Relaxed structures from a DFT study of F on O's site next to a vacancy of O in SiO2 (P3221)

They can include metastable forms, forms that only their symmetry keeps from distorting, and reference structures, such as a clean host or a free molecule. Many lattices were held, and may come from another functional. Learned potentials proposed many of the starting structures, and made any amorphous part.

A supercell with the defect (1 F, 94 O and 48 Si atoms, net moment 1 μB), relaxed in HSE06:
143
Lattice="-12.2981 4.2602 0 -2.4596 -12.7805 0 7.3788 4.2602 10.8321" pbc="T T T"
Si -6.067 -10.534 0.005
Si -3.614 -6.247 0.009
Si -10.997 -1.998 0.03
Si -1.149 -2.049 0.03
O -12.032 -6.009 0.612
O -7.096 -6.023 0.646
O -4.62 -1.709 0.641
O -7.077 2.522 0.618
O -4.625 -10.277 0.672
O -2.151 -6.071 0.66
O -9.548 -1.746 0.675
O -12.006 2.319 0.737
O -9.567 -6.764 1.112
O -9.508 1.709 1.143
O -2.174 -11.032 1.171
O -4.633 -6.748 1.154
O -11.993 -2.512 1.196
O -2.198 -2.502 1.162
O -7.076 -2.429 1.163
O -4.628 1.774 1.161
Si -3.63 -10.812 1.823
Si -1.169 -6.629 1.797
Si -11.014 -6.502 1.765
Si -6.093 -6.525 1.8
Si -3.65 -2.261 1.801
Si -8.527 -2.235 1.824
Si -6.089 2.017 1.787
Si -10.936 1.901 1.87
O -1.682 -8.015 2.421
O -11.522 -7.875 2.43
O -6.588 -7.916 2.44
O -4.194 -3.643 2.423
O -6.618 0.639 2.431
O -1.687 0.573 2.437
O -9.001 -3.639 2.452
O -11.302 0.529 2.659
O -10.926 -5.368 2.908
O -3.568 -9.721 3.013
F -1.161 -5.575 2.987
O -6.051 -5.407 2.961
O -3.585 -1.163 2.978
O 1.424 -1.164 2.962
O -8.472 -1.123 2.998
O -6.031 3.132 2.95
Si -2.621 -8.57 3.62
Si -7.523 -8.539 3.6
Si -5.116 -4.26 3.595
Si -9.988 -4.245 3.58
Si -2.575 -0.085 3.614
Si -7.513 0.017 3.618
Si -9.965 4.262 3.6
O -3.529 -7.387 4.223
O -10.925 -3.075 4.167
O -8.435 -7.388 4.257
Si 0.787 -3.978 4.282
O -6.042 -3.122 4.254
O -3.456 1.045 4.343
O -8.439 1.146 4.299
O 1.39 1.126 4.264
O -0.703 -3.371 4.65
O -4.18 -4.893 4.742
O -1.593 -0.821 4.652
O -6.549 -0.602 4.749
O -4.129 3.571 4.728
O -9.002 3.664 4.749
O -1.68 -9.16 4.788
O -9.102 -4.896 4.762
Si 1.273 -6.124 5.244
Si -8.557 -6.266 5.408
Si -3.662 -6.272 5.387
Si -6.088 -1.996 5.411
Si -3.59 2.227 5.429
Si 1.306 2.239 5.43
Si -8.507 2.296 5.435
Si -1.063 -2.059 5.529
O -9.582 -1.725 5.994
O -7.122 -5.996 6.084
O -2.249 -5.986 6.078
O -4.633 -1.788 6.065
O -7.043 2.522 6.063
O -2.151 2.542 6.077
O 2.748 2.502 6.095
O 0.285 -1.56 6.268
O 0.244 -6.594 6.411
O -4.682 -6.803 6.518
O -7.126 -2.455 6.556
O -2.169 -2.487 6.619
O 2.791 -2.397 6.627
O -4.601 1.748 6.593
O 0.293 1.732 6.576
O -7.099 5.984 6.556
Si -6.104 -6.529 7.216
Si -1.168 -6.464 7.163
Si -3.631 -2.253 7.239
Si -8.596 -2.217 7.176
Si -6.06 1.991 7.228
Si -1.149 2.022 7.228
Si 3.768 1.992 7.237
Si 1.344 -2.196 7.307
O -1.613 -7.869 7.826
O 0.818 -3.625 7.844
O 3.226 -7.861 7.856
O -4.143 -3.629 7.897
O -6.606 0.613 7.857
O 3.24 0.617 7.89
O -1.706 0.659 7.874
O -4.158 4.874 7.875
O -1.07 -5.375 8.348
O 3.763 -5.348 8.334
O -5.995 -5.417 8.379
O -3.577 -1.112 8.38
O -5.995 3.088 8.409
O 3.889 3.1 8.402
O -1.04 3.154 8.369
O 1.441 -1.18 8.551
Si 2.365 -8.537 9.044
Si -5.09 -4.262 9.037
Si -0.119 -4.258 9.002
Si -7.572 0.014 9.004
Si -2.626 0.013 9.029
Si -5.075 4.244 9.043
Si -0.103 4.307 8.987
Si 2.35 0.026 9.098
O -1.052 5.449 9.615
O 1.411 -7.429 9.718
O -6.051 -3.135 9.668
O -1.055 -3.122 9.653
O 3.82 -3.08 9.654
O -3.554 1.139 9.708
O 1.388 1.168 9.697
O -6.028 5.366 9.687
O -4.174 -4.872 10.216
O 0.81 -4.906 10.151
O -6.665 -0.639 10.172
O -1.67 -0.622 10.161
O -4.138 3.639 10.212
O 5.799 3.614 10.177
O 0.813 3.691 10.164
O 3.315 -0.554 10.257
Si -6.117 -2.008 10.821
Si -1.159 -2.003 10.808
Si 1.307 2.313 10.83
Si -1.155 6.524 10.815
